Relaxed structures: amorphous In88Si6Sn6 oxide

A learned potential made each cell by melting and quenching, and DFT then relaxed it at 0 K.

A cell of the glass, with its volume free (In34O61Si3Sn2), relaxed in r2SCAN+rVV10:
100
Lattice="10.9768 0 0 0 10.9768 0 0 0 10.9768" pbc="T T T"
O 1.536 3.455 0.1
In 3.789 7.202 0.11
In 0.756 8.299 0.11
In 3.492 10.772 0.062
O 7.47 0.768 0.167
O 7.996 9.147 0.17
Si 8.521 7.591 0.329
O 10.839 10.23 0.361
Si 5.705 4.059 0.593
In 10.966 4.884 0.726
O 2.704 8.956 0.872
O 1.944 0.954 0.975
Sn 8.431 2.308 1.15
In 6.453 10.135 1.217
O 4.647 3.011 1.27
O 0.69 6.717 1.426
O 5.228 8.339 1.58
O 6.275 5.106 1.726
O 4.672 0.225 1.835
O 8.773 7.128 1.836
In 2.559 2.79 1.929
O 9.397 3.96 1.864
O 3.575 6.07 1.869
In 0.399 10.906 2.311
O 9.633 1.263 2.478
O 1.097 4.18 2.623
O 7.184 2.639 2.663
In 5.301 6.639 2.826
In 3.858 9.491 2.891
In 1.896 6.047 3.022
O 7.432 9.981 2.978
In 5.397 1.82 3.248
In 7.79 4.71 3.196
O 1.168 1.526 3.481
In 8.472 8.231 3.599
In 10.656 2.961 3.727
O 10.142 9.641 3.681
O 1.941 9.91 3.662
O 3.589 2.73 3.782
O 7.025 6.692 3.895
In 8.595 0.309 4.147
O 4.361 8.019 4.301
O 4.494 10.941 4.422
O 0.717 6.73 4.517
O 9.379 4.385 4.551
O 3.465 5.735 4.748
In 2.679 0.94 4.76
O 6.851 1.434 4.936
In 0.695 8.723 4.863
O 6.767 4.352 5.156
O 9.712 1.657 5.366
O 9.079 7.246 5.485
O 7.645 9.817 5.526
O 1.007 3.709 5.643
Si 3.909 7.113 5.582
In 3.109 3.986 5.762
In 10.574 5.482 5.814
In 5.913 10.869 5.943
In 7.226 6.23 6.001
In 7.95 2.911 6.086
O 3.921 2.192 6.259
O 2.662 7.769 6.405
O 5.224 6.804 6.501
O 1.793 0.547 6.627
O 10.823 9.34 6.602
In 8.851 9.047 6.948
In 0.125 2.171 6.98
O 9.607 3.627 7.314
O 10.912 6.339 7.64
O 4.935 0.017 7.707
O 3.449 4.986 7.724
O 7.689 7.566 7.781
Sn 3.332 1.327 7.932
O 7.385 2.044 8.018
O 7.322 5.007 7.982
In 1.07 10.076 8.048
In 1.942 6.721 8.131
O 1.728 2.651 8.435
In 5.408 5.705 8.454
O 10.657 0.578 8.617
O 7.888 10.16 8.586
In 9.103 6.298 8.805
In 8.496 3.392 9.141
O 1.52 8.469 9.166
O 2.403 0.16 9.322
In 6.172 0.989 9.287
O 4.807 7.521 9.296
In 6.574 8.613 9.348
O 4.341 2.187 9.451
In 2.99 4.027 9.65
O 9.753 4.781 10.03
O 2.296 6.022 10.067
In 9.177 10.8 10.132
In 0.825 1.607 10.201
O 9.868 7.626 10.335
O 5.4 10.222 10.282
O 4.881 4.881 10.389
O 7.446 6.796 10.374
O 9.691 2.014 10.54
O 7.041 3.369 10.862

A cell of the glass, with its volume free (In34O59Si2Sn2), relaxed in r2SCAN+rVV10:
97
Lattice="10.841 0 0 0 10.841 0 0 0 10.841" pbc="T T T"
O 4.609 7.583 0.117
In 3.023 9.005 0.089
O 9.586 0.49 0.157
O 1.208 10.003 0.249
In 4.386 3.266 0.42
O 1.641 7.23 0.387
O 7.699 6.23 0.471
Si 9.231 6.721 0.492
In 3.375 5.997 0.855
O 2.362 4.151 0.994
O 10.784 2.824 1.123
O 10.266 5.608 1.198
In 7.449 9.18 1.249
O 6.281 0.215 1.273
O 9.442 8.134 1.258
O 8.014 3.05 1.371
O 5.136 4.933 1.389
O 3.482 1.669 1.472
In 10.566 10.309 1.741
In 6.761 5.787 2.336
In 1.883 2.616 2.402
Sn 9.633 3.875 2.39
In 0.781 7.197 2.35
O 3.57 9.487 2.455
O 6.503 7.915 2.576
In 4.686 0.55 2.745
In 7.467 1.38 2.709
O 8.638 10.368 2.652
O 2.794 6.534 2.926
O 0.909 0.822 2.998
O 5.756 2.439 3.247
O 0.52 9.024 3.189
O 8.411 5.064 3.449
In 4.528 7.771 3.357
O 0.395 3.583 3.704
O 8.873 2.437 3.831
In 2.098 10.151 4.027
O 3.127 3.429 4.09
O 5.49 5.894 4.117
O 0.211 6.226 4.108
O 6.394 10.629 4.051
In 8.065 9.475 4.549
In 10.579 1.577 4.649
In 5.207 3.855 4.639
In 1.88 5.056 4.611
O 3.773 0.532 4.696
O 8.188 7.534 5.201
In 8.495 3.968 5.32
O 4.876 8.31 5.346
O 9.616 10.631 5.426
O 1.293 0.835 5.749
In 10.129 6.968 5.724
O 1.905 8.936 5.726
In 5.45 10.713 5.938
In 2.922 2.133 5.954
In 6.343 6.728 6.033
O 6.755 4.587 6.111
O 2.352 6.306 6.239
O 6.515 1.726 6.337
O 9.581 2.482 6.439
O 1.646 3.756 6.424
O 4.328 3.693 6.619
O 9.598 5.194 6.752
Sn 3.362 7.985 6.778
O 7.307 9.85 6.764
In 0.425 10.011 6.772
In 8.353 0.862 7.038
O 10.402 8.093 7.444
O 4.265 9.716 7.407
O 4.712 6.578 7.485
O 3.922 1.325 7.644
In 0.041 3.58 7.669
In 3.06 4.989 7.757
In 5.864 2.968 7.938
O 7.289 7.125 8.058
O 1.839 10.586 8.311
O 9.822 10.586 8.251
Si 3.441 10.794 8.342
In 8.41 8.877 8.353
In 8.431 5.439 8.559
O 2.602 8.002 8.696
O 1.124 5.228 8.798
O 7.574 1.518 8.911
O 6.637 4.596 9.046
In 0.786 7.264 9.138
O 0.977 2.407 9.182
O 9.59 3.928 9.429
In 5.551 6.383 9.45
In 0.426 0.495 9.709
O 3.888 4.957 9.717
O 9.631 6.926 9.744
O 5.27 2.22 9.821
O 4.029 10.537 9.852
In 6.083 0.34 10.019
O 7.218 9.395 10.018
In 8.734 2.313 10.447
In 0.755 4.07 10.509

A cell of the glass, with its volume free (In34O61Si3Sn2), relaxed in r2SCAN+rVV10:
100
Lattice="10.9938 0 0 0 10.9938 0 0 0 10.9938" pbc="T T T"
In 5.653 1.673 0.038
O 10.194 5.339 0.106
O 2.43 4.731 0.166
In 6.088 5.477 0.409
O 0.028 10.142 0.422
Si 9.972 8.952 0.48
In 1.87 0.085 0.615
O 8.495 9.823 0.59
O 9.49 1.986 0.673
In 3.499 8.074 0.754
In 3.084 2.972 1.023
In 0.977 5.902 1.012
O 7.328 7.185 1.022
O 1.27 1.976 1.101
O 5.152 3.707 1.197
O 3.95 0.982 1.314
O 7.775 4.476 1.349
O 6.952 1.578 1.625
O 4.813 6.75 1.679
O 10.247 7.843 1.7
O 5.772 9.493 1.701
In 9.019 6.087 1.851
O 2.592 9.59 1.87
In 10.645 2.604 2.258
O 2.235 6.882 2.267
In 7.497 10.765 2.394
O 10.833 4.804 2.548
In 6.606 3.391 2.719
In 6.312 7.787 2.856
In 4.207 10.63 2.932
O 2.692 3.786 2.96
In 3.796 5.535 3.07
O 8.049 9.026 3.405
O 5.959 5.297 3.557
In 1.831 8.386 3.634
O 9.025 3.301 3.752
O 8.828 0.713 3.851
O 0.539 1.897 4.004
O 5.995 10.968 4.032
O 8.748 6.288 4.056
O 3.763 8.923 4.137
O 0.275 9.662 4.085
In 9.741 8.237 4.329
O 3.343 0.845 4.494
Sn 2.362 2.573 4.535
Si 8.35 2.096 4.627
O 6.764 2.506 4.616
In 10.451 4.934 4.6
O 3.235 6.382 4.855
O 0.392 6.954 4.87
O 6.326 7.897 5.002
In 10.562 0.306 5.173
O 4.17 3.242 5.291
In 6.959 5.792 5.292
In 7.196 9.834 5.345
In 5.129 1.365 5.605
O 1.599 3.988 5.84
In 4.294 7.958 5.895
O 9.186 9.584 5.984
O 8.774 1.741 6.138
In 3.603 4.967 6.313
O 9.952 4.24 6.433
O 0.527 1.342 6.681
O 5.279 6.262 6.688
O 6.396 0.096 6.765
In 0.742 7.05 6.942
O 7.222 4.702 6.997
O 3.947 9.422 7.291
O 9.646 7.063 7.387
Sn 0.454 3.407 7.49
O 2.769 6.886 7.533
In 8.279 3.095 7.63
O 4.223 1.403 7.678
O 0.745 9.076 7.731
O 3.626 4.035 8.148
In 9.235 8.993 8.094
In 0.71 0.209 8.386
O 0.766 5.315 8.388
In 6.522 6.282 8.357
In 5.239 10.541 8.4
Si 3.403 2.47 8.588
O 1.768 2.333 8.653
O 7.173 8.35 8.69
O 9.646 10.929 8.737
In 2.636 8.754 8.804
O 9.961 3.099 8.866
In 9.865 6.119 9.214
In 2.891 5.63 9.362
O 7.414 2.404 9.616
O 2.285 10.7 9.598
O 7.901 5.375 9.661
O 4.996 6.041 9.769
O 6.481 10.933 10.05
O 3.965 2.361 10.09
O 9.811 8.12 10.066
O 4.505 8.947 10.08
In 8.596 0.668 10.317
O 2.045 7.361 10.378
In 8.834 3.665 10.654
In 6.59 8.853 10.732
